Relaxed point defects in MoWGa2B2 (Pmmn)

Each is one defect in a periodic cell, named by the atoms that it adds and removes. Nearby atoms may have rearranged, and its site needn't be the most stable one. Unless it was free, the lattice is the bulk crystal's, which may come from another functional.

One Ga vacancy (B36Ga35Mo18W18), relaxed in r2SCAN:
107
Lattice="0 -9.4025 0 -9.6904 0 0 0 0 -13.747" pbc="T T T"
Ga -5.676 -7.052 -13.074
Ga -2.399 -7.052 -13.074
Ga -8.883 -3.964 -13.077
Ga -5.687 -3.949 -13.121
Ga -2.389 -3.949 -13.121
Ga -5.687 -0.752 -13.121
Ga -2.389 -0.752 -13.121
Ga -8.883 -0.737 -13.077
W -7.271 -2.351 -11.556
W -4.038 -2.351 -11.568
W -0.804 -2.351 -11.556
W -7.268 -8.613 -11.525
W -4.038 -8.617 -11.546
W -0.808 -8.613 -11.525
W -7.268 -5.491 -11.525
W -4.038 -5.486 -11.546
W -0.808 -5.491 -11.525
B -8.883 -7.052 -10.898
B -5.656 -7.052 -10.764
B -2.419 -7.052 -10.764
B -8.883 -3.924 -10.768
B -5.655 -3.918 -10.789
B -2.42 -3.918 -10.789
B -8.883 -0.778 -10.768
B -5.655 -0.783 -10.789
B -2.42 -0.783 -10.789
B -8.883 -8.598 -9.872
B -5.656 -8.623 -9.862
B -2.419 -8.623 -9.862
B -8.883 -5.506 -9.872
B -5.656 -5.481 -9.862
B -2.419 -5.481 -9.862
B -8.883 -2.351 -9.867
B -5.651 -2.351 -9.879
B -2.424 -2.351 -9.879
Mo -7.275 -7.052 -9.077
Mo -4.038 -7.052 -9.075
Mo -0.801 -7.052 -9.077
Mo -7.264 -3.909 -9.08
Mo -4.038 -3.914 -9.09
Mo -0.812 -3.909 -9.08
Mo -7.264 -0.792 -9.08
Mo -4.038 -0.787 -9.09
Mo -0.812 -0.792 -9.08
Ga -8.883 -8.626 -7.549
Ga -5.651 -8.622 -7.546
Ga -2.425 -8.622 -7.546
Ga -8.883 -5.477 -7.549
Ga -5.651 -5.481 -7.546
Ga -2.425 -5.481 -7.546
Ga -8.883 -2.351 -7.546
Ga -5.649 -2.351 -7.55
Ga -2.427 -2.351 -7.55
Ga -7.267 -7.052 -6.219
Ga -4.038 -7.052 -6.211
Ga -0.809 -7.052 -6.219
Ga -7.263 -3.91 -6.208
Ga -4.038 -3.91 -6.202
Ga -0.812 -3.91 -6.208
Ga -7.263 -0.792 -6.208
Ga -4.038 -0.791 -6.202
Ga -0.812 -0.792 -6.208
Mo -8.883 -8.634 -4.696
Mo -5.648 -8.626 -4.676
Mo -2.427 -8.626 -4.676
Mo -8.883 -5.47 -4.696
Mo -5.648 -5.477 -4.676
Mo -2.427 -5.477 -4.676
Mo -8.883 -2.351 -4.659
Mo -5.649 -2.351 -4.652
Mo -2.426 -2.351 -4.652
B -7.245 -7.052 -3.925
B -4.038 -7.052 -3.893
B -0.83 -7.052 -3.925
B -7.267 -3.919 -3.879
B -4.038 -3.914 -3.863
B -0.808 -3.919 -3.879
B -7.267 -0.782 -3.879
B -4.038 -0.787 -3.863
B -0.808 -0.782 -3.879
B -7.263 -8.618 -2.976
B -4.038 -8.618 -2.971
B -0.812 -8.618 -2.976
B -7.263 -5.486 -2.976
B -4.038 -5.486 -2.971
B -0.812 -5.486 -2.976
B -7.27 -2.351 -2.958
B -0.805 -2.351 -2.958
B -4.038 -2.351 -2.946
W -8.883 -7.052 -2.31
W -5.647 -7.052 -2.219
W -2.428 -7.052 -2.219
W -8.883 -3.933 -2.206
W -5.664 -3.935 -2.185
W -2.411 -3.935 -2.185
W -8.883 -0.769 -2.206
W -5.664 -0.766 -2.185
W -2.411 -0.766 -2.185
Ga -4.038 -8.6 -0.651
Ga -4.038 -5.504 -0.651
Ga -7.428 -8.447 -0.577
Ga -0.647 -8.447 -0.577
Ga -7.428 -5.657 -0.577
Ga -0.647 -5.657 -0.577
Ga -7.296 -2.351 -0.645
Ga -4.038 -2.351 -0.636
Ga -0.779 -2.351 -0.645
